Relaxed surfaces of Zn5C4N8OHF (Imm2)

Miller indices refer to the conventional cell with roughly a = 16.4 Å, b = 3.3 Å, c = 9.3 Å. A slab's termination, or an adsorbate's site, needn't be the most stable one. Unless it was free, the lattice is the bulk crystal's, which may come from another functional.

A (100) slab (8 C, 2 F, 2 H, 16 N, 2 O and 10 Zn atoms), relaxed in r2SCAN+rVV10 with the first 16 atoms held:
40
Lattice="3.3272 0 0 0 9.3153 0 0 0 28.7676" pbc="T T F"
Zn 0 2.307 11.902
N 1.664 3.405 11.887
C 1.664 4.627 11.919
N 1.664 5.85 11.932
N 0 1.207 13.547
Zn 1.664 7.03 13.5
N 0 8.077 13.574
C 0 9.305 13.557
Zn 0 2.377 15.194
O 1.664 3.316 15.194
H 1.664 4.285 15.194
F 1.664 6.021 15.194
N 0 1.207 16.841
N 0 8.077 16.814
C 0 9.305 16.831
Zn 1.664 7.03 16.887
O 0 7.84 6.726
H 0 8.845 6.791
F 0 0.968 7.187
Zn 1.664 7.195 7.264
Zn 0 2.25 8.537
N 1.664 3.363 8.502
C 1.664 4.582 8.554
N 1.664 5.807 8.62
N 0 8.046 10.173
C 0 9.277 10.224
N 0 1.179 10.26
Zn 1.664 6.944 10.275
N 1.664 5.841 18.442
Zn 0 2.3 18.477
C 1.664 4.622 18.487
N 1.664 3.397 18.574
N 0 1.129 20.124
C 0 9.219 20.149
Zn 1.664 6.885 20.206
N 0 8 20.164
Zn 0 2.431 21.55
N 1.664 5.654 21.667
C 1.664 4.481 21.834
N 1.664 3.225 22.032

A (100) slab (8 C, 2 F, 2 H, 16 N, 2 O and 10 Zn atoms), relaxed in r2SCAN+rVV10:
40
Lattice="3.3272 0 0 0 9.3153 0 0 0 28.7774" pbc="T T F"
N 0 7.866 6.781
C 0 9.123 6.949
N 0 0.984 7.082
Zn 1.664 7.102 7.308
Zn 0 2.296 8.436
N 1.664 3.357 8.551
C 1.664 4.576 8.638
N 1.664 5.793 8.723
O 0 7.975 10.144
F 0 1.381 10.243
H 0 8.945 10.2
Zn 1.664 7.032 10.341
N 1.664 3.496 11.846
Zn 0 2.433 11.874
C 1.664 4.718 11.937
N 1.664 5.936 12.007
C 0 0.066 13.527
N 0 1.288 13.48
Zn 1.664 7.059 13.636
N 0 8.159 13.594
Zn 0 2.401 15.141
N 1.664 3.501 15.183
C 1.664 4.723 15.251
N 1.664 5.945 15.298
C 0 0.061 16.84
N 0 1.278 16.77
Zn 1.664 7.091 16.903
N 0 8.154 16.931
Zn 0 2.374 18.436
F 1.664 6.039 18.534
O 1.664 3.317 18.634
H 1.664 4.288 18.578
N 0 1.136 20.054
C 0 9.234 20.14
N 0 8.015 20.227
Zn 1.664 6.954 20.341
Zn 0 2.444 21.47
N 1.664 5.642 21.695
C 1.664 4.465 21.828
N 1.664 3.208 21.996

A (010) slab (28 C, 7 F, 7 H, 56 N, 7 O and 35 Zn atoms), relaxed in r2SCAN+rVV10:
140
Lattice="9.3153 0 0 0 16.4477 0 0 0 23.9217" pbc="T T F"
F 7.556 8.224 6.049
N 5.954 1.693 6.748
N 5.933 5.084 6.687
N 5.933 11.363 6.687
N 5.954 14.755 6.748
C 4.696 1.676 6.913
C 4.685 5.076 6.915
C 4.685 11.371 6.915
C 4.696 14.771 6.913
N 3.516 1.657 7.051
N 3.513 5.078 7.104
Zn 6.692 6.813 7.083
Zn 6.692 9.635 7.083
N 3.513 11.369 7.104
N 3.516 14.791 7.051
Zn 6.735 0 7.211
Zn 6.704 3.407 7.174
Zn 6.704 13.04 7.174
O 5.426 8.224 7.651
Zn 2.314 1.69 8.527
Zn 2.25 4.918 8.522
N 1.114 6.569 8.525
N 1.114 9.878 8.525
Zn 2.25 11.53 8.522
Zn 2.314 14.757 8.527
F 1.287 0 8.594
H 8.888 0 8.646
N 1.118 3.264 8.553
N 7.991 3.326 8.643
C 9.215 3.286 8.598
N 7.986 6.593 8.643
C 9.201 6.586 8.585
H 5.358 8.224 8.612
N 7.986 9.854 8.643
C 9.201 9.861 8.585
N 7.991 13.122 8.643
N 1.118 13.183 8.553
C 9.215 13.162 8.598
O 7.917 0 8.677
Zn 2.06 8.224 8.838
N 5.731 1.64 10.23
N 5.718 4.946 10.238
N 5.718 11.502 10.238
N 5.731 14.807 10.23
Zn 6.901 0 10.313
N 3.285 1.631 10.293
C 4.508 1.638 10.272
Zn 6.846 3.274 10.292
N 3.27 4.931 10.299
C 4.489 4.947 10.278
Zn 6.933 6.478 10.295
O 3.226 8.224 10.307
H 4.194 8.224 10.32
Zn 6.933 9.97 10.295
N 3.27 11.516 10.299
C 4.489 11.5 10.278
Zn 6.846 13.174 10.292
N 3.285 14.817 10.293
C 4.508 14.81 10.272
F 5.935 8.224 10.382
F 1.226 0 11.961
O 7.849 0 11.961
H 8.819 0 11.961
Zn 2.246 1.688 11.961
N 1.051 3.26 11.961
N 7.921 3.294 11.961
C 9.145 3.269 11.961
Zn 2.189 4.909 11.961
N 1.1 6.589 11.961
N 7.97 6.568 11.961
C 9.197 6.581 11.961
Zn 2.256 8.224 11.961
N 1.1 9.859 11.961
N 7.97 9.879 11.961
C 9.197 9.867 11.961
Zn 2.189 11.538 11.961
N 1.051 13.187 11.961
N 7.921 13.154 11.961
C 9.145 13.179 11.961
Zn 2.246 14.76 11.961
F 5.935 8.224 13.54
Zn 6.901 0 13.608
N 3.285 1.631 13.629
C 4.508 1.638 13.65
Zn 6.846 3.274 13.629
N 3.27 4.931 13.623
C 4.489 4.947 13.643
Zn 6.933 6.478 13.627
O 3.226 8.224 13.615
H 4.194 8.224 13.602
Zn 6.933 9.97 13.627
N 3.27 11.516 13.623
C 4.489 11.5 13.643
Zn 6.846 13.174 13.629
N 3.285 14.817 13.629
C 4.508 14.81 13.65
N 5.731 1.64 13.691
N 5.718 4.946 13.683
N 5.718 11.502 13.683
N 5.731 14.807 13.691
Zn 2.06 8.224 15.083
O 7.917 0 15.244
F 1.287 0 15.327
H 8.888 0 15.276
N 7.991 3.326 15.279
C 9.215 3.286 15.324
N 7.986 6.593 15.279
C 9.201 6.586 15.337
H 5.358 8.224 15.309
N 7.986 9.854 15.279
C 9.201 9.861 15.337
N 7.991 13.122 15.279
C 9.215 13.162 15.324
Zn 2.314 1.69 15.395
N 1.118 3.264 15.369
Zn 2.25 4.918 15.4
N 1.114 6.569 15.397
N 1.114 9.878 15.397
Zn 2.25 11.53 15.4
N 1.118 13.183 15.369
Zn 2.314 14.757 15.395
O 5.426 8.224 16.271
Zn 6.735 0 16.711
Zn 6.704 3.407 16.747
Zn 6.704 13.04 16.747
N 3.513 5.078 16.817
Zn 6.692 6.813 16.839
Zn 6.692 9.635 16.839
N 3.513 11.369 16.817
N 3.516 1.657 16.871
N 3.516 14.791 16.871
C 4.696 1.676 17.009
C 4.685 5.076 17.006
C 4.685 11.371 17.006
C 4.696 14.771 17.009
N 5.954 1.693 17.174
N 5.933 5.084 17.235
N 5.933 11.363 17.235
N 5.954 14.755 17.174
F 7.556 8.224 17.873
